Relaxed structures: Fm-3m NaCl(100) on Amm2 BaTiO3(100)

5 cells of NaCl(100) on 5 of BaTiO3(100), with [03-1] along [031]; the film is strained by +2.4% and +2.1% in the plane and −0.7% along its normal. The learned potential PET-MAD placed the film on the substrate, for up to three pairs of terminations. DFT then relaxed up to 6 Å on each side of the interface, with the rest of the substrate held and the rest of the film rigid, and the same atoms of each slab alone.

The interface (25 Ba, 35 Cl, 35 Na, 75 O and 25 Ti atoms), relaxed in r2SCAN+rVV10:
195
Lattice="-8.0162 4.0134 0 -4.0345 -8.0268 0 0 0 50.4" pbc="T T F"
O -5.98 -5.962 6.662
Ba -8.033 -4.016 6.709
Ba -4.02 -4.016 6.709
O -9.983 -1.949 6.662
O -5.97 -1.949 6.662
O -1.956 -1.949 6.662
Ba -8.022 -0.002 6.709
Ba -4.009 -0.002 6.709
O -5.959 2.065 6.662
Ba -8.012 4.011 6.709
Ti -6.064 -6.054 8.554
O -7.977 -5.98 8.568
O -3.964 -5.98 8.568
O -10.003 -3.945 8.568
O -5.99 -3.945 8.568
Ti -10.067 -2.04 8.554
O -7.966 -1.967 8.568
Ti -6.053 -2.04 8.554
O -3.953 -1.967 8.568
Ti -2.04 -2.04 8.554
O -9.992 0.068 8.568
O -5.979 0.068 8.568
O -1.966 0.068 8.568
O -7.956 2.046 8.568
Ti -6.043 1.973 8.554
O -5.981 -5.965 10.597
Ba -12.045 -4.01 10.605
Ba -8.031 -4.01 10.605
Ba -4.018 -4.01 10.605
O -9.984 -1.951 10.597
O -5.971 -1.951 10.597
O -1.958 -1.951 10.597
Ba -8.021 0.003 10.605
Ba -4.007 0.003 10.605
O -5.96 2.062 10.597
Ti -6.077 -6.061 12.567
O -7.961 -5.971 12.567
O -3.948 -5.971 12.567
O -9.995 -3.932 12.567
O -5.982 -3.932 12.567
Ti -10.08 -2.048 12.567
O -7.951 -1.958 12.567
Ti -6.067 -2.048 12.567
O -3.937 -1.958 12.567
Ti -2.054 -2.048 12.567
O -9.985 0.081 12.567
O -5.971 0.081 12.567
O -1.958 0.081 12.567
Ti -6.056 1.965 12.567
O -7.94 2.055 12.567
O -5.981 -5.965 14.553
Ba -12.045 -4.008 14.553
Ba -8.032 -4.008 14.553
Ba -4.019 -4.008 14.553
O -9.984 -1.952 14.553
O -5.97 -1.952 14.553
O -1.957 -1.952 14.553
Ba -8.022 0.005 14.553
Ba -4.008 0.005 14.553
O -5.96 2.062 14.553
Ti -6.077 -6.061 16.538
O -7.961 -5.971 16.538
O -3.948 -5.971 16.538
O -9.995 -3.932 16.538
O -5.982 -3.932 16.538
Ti -10.08 -2.048 16.538
O -7.951 -1.958 16.538
Ti -6.067 -2.048 16.538
O -3.937 -1.958 16.538
Ti -2.054 -2.048 16.538
O -9.985 0.081 16.538
O -5.971 0.081 16.538
O -1.958 0.081 16.538
Ti -6.056 1.965 16.538
O -7.94 2.055 16.538
O -5.981 -5.965 18.524
Ba -12.045 -4.008 18.524
Ba -8.032 -4.008 18.524
Ba -4.019 -4.008 18.524
O -9.984 -1.952 18.524
O -5.97 -1.952 18.524
O -1.957 -1.952 18.524
Ba -8.022 0.005 18.524
Ba -4.008 0.005 18.524
O -5.96 2.062 18.524
Ti -6.083 1.935 20.45
Ti -6.088 -6.058 20.495
O -7.931 -5.958 20.495
O -3.941 -5.949 20.513
O -9.999 -3.901 20.494
O -5.961 -3.916 20.507
Ti -10.114 -2.055 20.497
Ti -6.062 -2.065 20.499
Ti -2.069 -2.079 20.515
O -7.924 -1.954 20.521
O -3.926 -1.956 20.513
O -9.986 0.086 20.509
O -5.962 0.08 20.492
O -1.948 0.11 20.528
O -7.94 2.052 20.488
O -5.93 2.079 22.365
Ba -4.067 -7.98 22.542
O -5.96 -5.888 22.546
Ba -8.001 -3.977 22.508
O -5.944 -1.98 22.545
O -1.958 -1.978 22.517
O -10.018 -1.944 22.536
Ba -8.053 -0.014 22.532
Ba -3.969 -0.049 22.56
Ba -4.011 -3.991 22.724
Ti -6.049 1.957 24.173
O -5.945 0.133 24.325
O -7.854 2.092 24.316
Ti -6.201 -6.058 24.43
O -8.013 -5.937 24.362
O -9.964 -3.995 24.359
Ti -10.07 -2.183 24.426
Ti -6.159 -1.972 24.449
Ti -1.955 -2.078 24.46
O -7.955 -1.921 24.452
O -1.923 0.213 24.471
O -3.838 -5.991 24.642
O -3.749 -1.859 24.635
O -9.862 0.14 24.605
O -5.999 -3.798 24.665
Na -4.22 -6.674 27.03
Na -3.637 -1.161 27.019
Na -9.115 -0.206 26.991
Cl -6.962 -6.305 27.15
Na -6.562 -3.663 27.125
Cl -9.522 -2.92 27.131
Cl -0.909 -1.514 27.053
Cl -6.311 -0.97 27.057
Na -5.771 2.344 27.309
Cl -3.857 -3.944 27.369
Cl -4.287 -6.791 29.909
Na -7.059 -6.351 29.931
Cl -6.76 -3.561 29.928
Na -9.519 -3.033 29.926
Na -0.767 -1.518 29.881
Cl -3.54 -1.071 29.907
Na -6.314 -0.776 29.887
Cl -9.055 -0.277 29.909
Cl -5.904 2.096 29.895
Na -3.889 -3.928 29.962
Na -4.315 -6.734 32.679
Cl -7.124 -6.333 32.679
Cl -3.907 -3.925 32.679
Na -6.715 -3.524 32.679
Cl -9.523 -3.123 32.679
Na -3.498 -1.116 32.679
Cl -6.306 -0.715 32.679
Na -9.115 -0.313 32.679
Na -5.898 2.095 32.679
Cl -8.706 2.496 32.679
Cl -4.315 -6.734 35.436
Na -7.124 -6.333 35.436
Na -3.907 -3.925 35.436
Cl -6.715 -3.524 35.436
Na -9.523 -3.123 35.436
Cl -3.498 -1.116 35.436
Na -6.306 -0.715 35.436
Cl -9.115 -0.313 35.436
Cl -5.898 2.095 35.436
Na -8.706 2.496 35.436
Na -4.315 -6.734 38.193
Cl -7.124 -6.333 38.193
Cl -3.907 -3.925 38.193
Na -6.715 -3.524 38.193
Cl -9.523 -3.123 38.193
Na -3.498 -1.116 38.193
Cl -6.306 -0.715 38.193
Na -9.115 -0.313 38.193
Na -5.898 2.095 38.193
Cl -8.706 2.496 38.193
Cl -4.314 -6.736 40.939
Cl -6.714 -3.525 40.939
Cl -3.497 -1.117 40.939
Cl -9.113 -0.314 40.939
Cl -5.896 2.094 40.939
Na -7.11 -6.327 40.969
Na -3.893 -3.918 40.969
Na -9.51 -3.116 40.969
Na -6.293 -0.708 40.969
Na -8.692 2.503 40.969
Na -4.31 -6.734 43.656
Na -6.709 -3.523 43.656
Na -3.492 -1.115 43.656
Na -9.109 -0.312 43.656
Na -5.892 2.096 43.656
Cl -7.119 -6.335 43.758
Cl -3.902 -3.927 43.758
Cl -9.519 -3.124 43.758
Cl -6.302 -0.716 43.758
Cl -8.701 2.495 43.758

The strained slab of Fm-3m NaCl(100) alone (35 Cl and 35 Na atoms), relaxed in r2SCAN+rVV10:
70
Lattice="-8.0162 4.0134 0 -4.0345 -8.0268 0 0 0 30.24" pbc="T T F"
Cl -7.126 -6.341 6.804
Cl -3.909 -3.929 6.798
Cl -9.52 -3.129 6.803
Cl -6.307 -0.716 6.8
Cl -8.705 2.493 6.801
Na -4.313 -6.737 6.902
Na -6.706 -3.528 6.903
Na -3.504 -1.118 6.901
Na -9.11 -0.312 6.9
Na -5.894 2.1 6.9
Cl -4.32 -6.737 9.616
Na -7.127 -6.339 9.582
Na -3.91 -3.93 9.581
Cl -6.717 -3.528 9.615
Na -9.526 -3.129 9.581
Cl -3.503 -1.123 9.615
Na -6.31 -0.719 9.58
Cl -9.122 -0.319 9.615
Cl -5.904 2.089 9.618
Na -8.709 2.491 9.58
Na -4.323 -6.739 12.363
Cl -7.132 -6.338 12.363
Cl -3.914 -3.93 12.363
Na -6.723 -3.528 12.363
Cl -9.531 -3.127 12.363
Na -3.506 -1.12 12.363
Cl -6.314 -0.719 12.363
Na -9.122 -0.317 12.363
Na -5.905 2.091 12.363
Cl -8.714 2.492 12.363
Cl -4.323 -6.739 15.12
Na -7.132 -6.338 15.12
Na -3.914 -3.93 15.12
Cl -6.723 -3.528 15.12
Na -9.531 -3.127 15.12
Cl -3.506 -1.12 15.12
Na -6.314 -0.719 15.12
Cl -9.122 -0.317 15.12
Cl -5.905 2.091 15.12
Na -8.714 2.492 15.12
Na -4.323 -6.739 17.877
Cl -7.132 -6.338 17.877
Cl -3.914 -3.93 17.877
Na -6.723 -3.528 17.877
Cl -9.531 -3.127 17.877
Na -3.506 -1.12 17.877
Cl -6.314 -0.719 17.877
Na -9.122 -0.317 17.877
Na -5.905 2.091 17.877
Cl -8.714 2.492 17.877
Cl -4.322 -6.74 20.623
Cl -6.721 -3.529 20.623
Cl -3.504 -1.121 20.623
Cl -9.121 -0.319 20.623
Cl -5.904 2.09 20.623
Na -7.118 -6.331 20.653
Na -3.901 -3.923 20.653
Na -9.517 -3.12 20.653
Na -6.3 -0.712 20.653
Na -8.7 2.499 20.653
Na -4.317 -6.738 23.34
Na -6.717 -3.527 23.34
Na -3.5 -1.119 23.34
Na -9.117 -0.316 23.34
Na -5.9 2.092 23.34
Cl -7.127 -6.339 23.442
Cl -3.91 -3.931 23.442
Cl -9.527 -3.128 23.442
Cl -6.309 -0.72 23.442
Cl -8.709 2.49 23.442

The interface (25 Ba, 35 Cl, 35 Na, 75 O and 25 Ti atoms), relaxed in r2SCAN+rVV10:
195
Lattice="-8.0162 4.0134 0 -4.0345 -8.0268 0 0 0 51.2" pbc="T T F"
O -7.891 -5.929 6.79
O -3.878 -5.929 6.79
O -9.95 -3.867 6.792
O -5.936 -3.867 6.792
O -7.881 -1.916 6.79
O -3.867 -1.916 6.79
O -9.939 0.146 6.792
O -5.926 0.146 6.792
O -1.912 0.146 6.792
O -7.87 2.098 6.79
Ti -6.092 -6.077 6.911
Ti -10.095 -2.063 6.911
Ti -6.081 -2.063 6.911
Ti -2.068 -2.063 6.911
Ti -6.071 1.95 6.911
Ba -12.043 -4.007 8.708
Ba -8.029 -4.007 8.708
Ba -4.016 -4.007 8.708
Ba -8.018 0.006 8.708
Ba -4.005 0.006 8.708
O -5.973 -5.959 8.79
O -9.976 -1.945 8.79
O -5.963 -1.945 8.79
O -1.949 -1.945 8.79
O -5.952 2.068 8.79
Ti -6.096 -6.079 10.793
O -7.94 -5.962 10.777
O -3.927 -5.962 10.777
O -9.984 -3.913 10.777
O -5.971 -3.913 10.777
Ti -10.099 -2.066 10.793
Ti -6.086 -2.066 10.793
Ti -2.073 -2.066 10.793
O -7.93 -1.949 10.777
O -3.916 -1.949 10.777
O -9.974 0.1 10.777
O -5.96 0.1 10.777
O -1.947 0.1 10.777
Ti -6.075 1.947 10.793
O -7.919 2.064 10.777
O -5.981 -5.965 12.758
Ba -12.045 -4.008 12.758
Ba -8.032 -4.008 12.758
Ba -4.019 -4.008 12.758
O -9.984 -1.952 12.758
O -5.97 -1.952 12.758
O -1.957 -1.952 12.758
Ba -8.022 0.005 12.758
Ba -4.008 0.005 12.758
O -5.96 2.062 12.758
Ti -6.077 -6.061 14.744
O -7.961 -5.971 14.744
O -3.948 -5.971 14.744
O -9.995 -3.932 14.744
O -5.982 -3.932 14.744
Ti -10.08 -2.048 14.744
O -7.951 -1.958 14.744
Ti -6.067 -2.048 14.744
O -3.937 -1.958 14.744
Ti -2.054 -2.048 14.744
O -9.985 0.081 14.744
O -5.971 0.081 14.744
O -1.958 0.081 14.744
Ti -6.056 1.965 14.744
O -7.94 2.055 14.744
O -5.981 -5.965 16.729
Ba -12.045 -4.008 16.729
Ba -8.032 -4.008 16.729
Ba -4.019 -4.008 16.729
O -9.984 -1.952 16.729
O -5.97 -1.952 16.729
O -1.957 -1.952 16.729
Ba -8.022 0.005 16.729
Ba -4.008 0.005 16.729
O -5.96 2.062 16.729
Ti -6.077 -6.061 18.715
O -7.961 -5.971 18.715
O -3.948 -5.971 18.715
O -9.995 -3.932 18.715
O -5.982 -3.932 18.715
Ti -10.08 -2.048 18.715
O -7.951 -1.958 18.715
Ti -6.067 -2.048 18.715
O -3.937 -1.958 18.715
Ti -2.054 -2.048 18.715
O -9.985 0.081 18.715
O -5.971 0.081 18.715
O -1.958 0.081 18.715
Ti -6.056 1.965 18.715
O -7.94 2.055 18.715
Ba -4.03 -8.014 20.681
O -5.99 -5.971 20.681
Ba -8.027 -4.003 20.679
Ba -4.017 -4.009 20.668
O -9.983 -1.965 20.683
O -5.975 -1.945 20.675
O -1.946 -1.949 20.677
Ba -8.023 0.002 20.678
Ba -4 0.005 20.677
O -5.966 2.057 20.729
O -7.99 -5.98 22.743
Ti -6.05 -6.042 22.735
O -3.96 -5.988 22.694
O -5.996 -3.959 22.683
Ti -6.047 -2.053 22.726
Ti -10.064 -2.018 22.734
O -7.966 -1.968 22.704
O -3.959 -1.965 22.673
Ti -2.056 -2.034 22.724
O -9.987 0.065 22.684
O -5.98 0.08 22.734
O -1.967 0.064 22.704
Ti -6.033 1.982 22.719
O -7.942 2.053 22.742
O -9.997 -3.959 22.751
O -5.946 -5.963 24.604
Ba -8.061 -3.999 24.583
Ba -4.015 -4.011 24.572
O -5.955 -1.992 24.593
O -2.008 -1.958 24.599
O -9.98 -1.906 24.61
Ba -7.994 0.004 24.572
Ba -4.001 0.023 24.575
Ba -8.019 3.986 24.579
O -5.971 2.038 24.746
Na -5.998 1.923 27.148
Cl -9.598 -3.381 27.762
Cl -6.448 -0.88 27.764
Cl -3.235 1.441 27.762
Cl -8.755 2.31 27.761
Cl -4.013 -4.14 27.863
Na -3.521 -1.372 27.93
Na -9.262 -0.625 27.922
Na -4.499 -6.906 27.966
Na -6.774 -3.675 27.964
Cl -4.441 -6.943 30.621
Cl -6.806 -3.729 30.62
Na -9.636 -3.406 30.577
Cl -3.581 -1.352 30.608
Na -6.403 -0.87 30.565
Cl -9.234 -0.56 30.606
Na -3.259 1.473 30.575
Cl -6 1.877 30.595
Na -8.747 2.259 30.567
Na -4.007 -4.144 30.654
Na -4.419 -6.958 33.369
Cl -4.011 -4.149 33.369
Na -6.819 -3.748 33.369
Cl -9.627 -3.346 33.369
Na -3.602 -1.34 33.369
Cl -6.41 -0.938 33.369
Na -9.219 -0.537 33.369
Cl -3.193 1.47 33.369
Na -6.002 1.871 33.369
Cl -8.81 2.272 33.369
Cl -4.419 -6.958 36.126
Na -4.011 -4.149 36.126
Cl -6.819 -3.748 36.126
Na -9.627 -3.346 36.126
Cl -3.602 -1.34 36.126
Na -6.41 -0.938 36.126
Cl -9.219 -0.537 36.126
Na -3.193 1.47 36.126
Cl -6.002 1.871 36.126
Na -8.81 2.272 36.126
Na -4.419 -6.958 38.883
Cl -4.011 -4.149 38.883
Na -6.819 -3.748 38.883
Cl -9.627 -3.346 38.883
Na -3.602 -1.34 38.883
Cl -6.41 -0.938 38.883
Na -9.219 -0.537 38.883
Cl -3.193 1.47 38.883
Na -6.002 1.871 38.883
Cl -8.81 2.272 38.883
Cl -4.418 -6.96 41.629
Cl -6.818 -3.749 41.629
Cl -3.601 -1.341 41.629
Cl -9.217 -0.538 41.629
Cl -6 1.87 41.629
Na -3.997 -4.142 41.659
Na -9.614 -3.34 41.659
Na -6.397 -0.932 41.659
Na -3.179 1.476 41.659
Na -8.796 2.279 41.659
Na -4.414 -6.957 44.346
Na -6.813 -3.747 44.346
Na -3.596 -1.339 44.346
Na -9.213 -0.536 44.346
Na -5.996 1.872 44.346
Cl -4.006 -4.151 44.448
Cl -9.623 -3.348 44.448
Cl -6.406 -0.94 44.448
Cl -3.189 1.468 44.448
Cl -8.805 2.271 44.448
